Relaxed surfaces of CdZnTe2 (P-4m2)

Miller indices refer to the conventional cell with roughly a = 4.5 Å, c = 6.4 Å. A slab's termination, or an adsorbate's site, needn't be the most stable one. Unless it was free, the lattice is the bulk crystal's, which may come from another functional.

A (001) slab (4 Cd, 8 Te and 4 Zn atoms), relaxed in r2SCAN:
16
Lattice="6.3119 0 0 0 6.3119 0 0 0 27.1413" pbc="T T F"
Zn 3.156 0 8.564
Te 4.888 1.732 8.59
Te 1.424 4.58 8.59
Cd 0 0 10.368
Cd 3.156 3.156 10.368
Te 1.59 1.566 12.105
Te 4.722 4.746 12.105
Zn 0 3.156 13.549
Zn 3.156 0 13.592
Te 4.746 1.59 15.037
Te 1.566 4.722 15.037
Cd 0 0 16.773
Cd 3.156 3.156 16.773
Te 1.732 1.424 18.551
Zn 0 3.156 18.577
Te 4.58 4.888 18.551

A (112) slab (7 Cd, 14 Te and 7 Zn atoms), relaxed in r2SCAN:
28
Lattice="6.3119 0 0 0 8.9751 0 0 0 28.0249" pbc="T T F"
Te 4.807 2.176 6.995
Te 4.564 6.897 7.187
Cd 5.93 4.571 7.809
Zn 5.932 0.015 7.88
Cd 3.295 2.312 9.364
Zn 3.249 6.79 9.464
Te 1.671 8.957 9.471
Te 1.681 4.633 9.654
Te 4.811 6.733 11.658
Cd 0.067 0.111 11.796
Te 4.773 2.432 11.824
Zn 0.072 4.566 11.795
Te 1.659 4.52 13.923
Zn 3.233 2.365 14.012
Cd 3.254 6.853 14.012
Te 1.659 0.211 14.102
Zn 0.072 0.164 16.23
Te 4.773 2.298 16.201
Cd 0.067 4.619 16.229
Te 4.811 6.973 16.367
Te 1.681 0.097 18.371
Te 1.671 4.748 18.554
Zn 3.249 6.915 18.561
Cd 3.295 2.418 18.661
Zn 5.932 4.716 20.145
Cd 5.93 0.16 20.216
Te 4.564 6.809 20.838
Te 4.807 2.555 21.03

A (100) slab (3 Cd, 6 Te and 3 Zn atoms), relaxed in r2SCAN with the first 4 atoms held:
12
Lattice="4.4632 0 0 0 6.3806 0 0 0 25.538" pbc="T T F"
Zn 2.232 3.19 11.653
Te 0 4.655 11.653
Cd 0 0 13.885
Te 2.232 1.725 13.885
Te 0 4.717 6.963
Zn 2.232 3.603 7.755
Cd 0 6.287 9.304
Te 2.232 1.658 9.484
Te 0 4.621 16.103
Zn 2.232 3.126 16.18
Cd 0 0.426 17.786
Te 2.232 1.873 18.488
